Relaxed crystal structures

Mg4GeSi (R-3m), relaxed in r2SCAN:
{"group": "R-3m", "cell": {"a": 4.492, "c": 21.999}, "sites": [["Mg", "6c", 0, 0, 0.1253], ["Mg", "6c", 0, 0, 0.3752], ["Ge", "3a", 0, 0, 0], ["Si", "3b", 0, 0, 0.5]]}

Mg2Si2As3P (C2), relaxed in r2SCAN:
{"group": "C2", "cell": {"a": 12.021, "b": 5.885, "c": 5.848, "beta": 118.53}, "sites": [["Mg", "4c", 0.1212, 0, 0.8647], ["Si", "4c", 0.123, 0.4879, 0.3784], ["As", "2a", 0, 0.7034, 0], ["As", "4c", 0.2501, 0.7409, 0.7149], ["P", "2b", 0, 0.2853, 0.5]]}

Mg7Si8O22(O2) (C2/m), relaxed in r2SCAN:
{"group": "C2/m", "cell": {"a": 9.611, "b": 18.12, "c": 5.268, "beta": 100.28}, "sites": [["Mg", "2a", 0, 0, 0], ["Mg", "4g", 0, 0.1799, 0], ["Mg", "4h", 0, 0.0999, 0.5], ["Mg", "4h", 0, 0.2638, 0.5], ["Si", "8j", 0.2062, 0.3288, 0.2451], ["Si", "8j", 0.2179, 0.4155, 0.7543], ["O", "4i", 0.0673, 0, 0.6089], ["O", "4i", 0.3351, 0, 0.2918], ["O", "8j", 0.1119, 0.0896, 0.1893], ["O", "8j", 0.1178, 0.254, 0.2207], ["O", "8j", 0.1221, 0.1786, 0.7038], ["O", "8j", 0.1526, 0.3654, 0.5018], ["O", "8j", 0.157, 0.3822, -0.0025]]}

Cu2MgSiSe4 (Pmn21), relaxed in HSEsol:
{"group": "Pmn2_1", "cell": {"a": 7.918, "b": 6.741, "c": 6.472}, "sites": [["Cu", "4b", 0.2472, 0.1778, 0], ["Mg", "2a", 0, 0.3467, 0.4884], ["Si", "2a", 0, 0.6769, 0.9916], ["Se", "2a", 0, 0.3552, 0.8871], ["Se", "2a", 0, 0.6972, 0.3432], ["Se", "4b", 0.2307, 0.8405, 0.869]]}
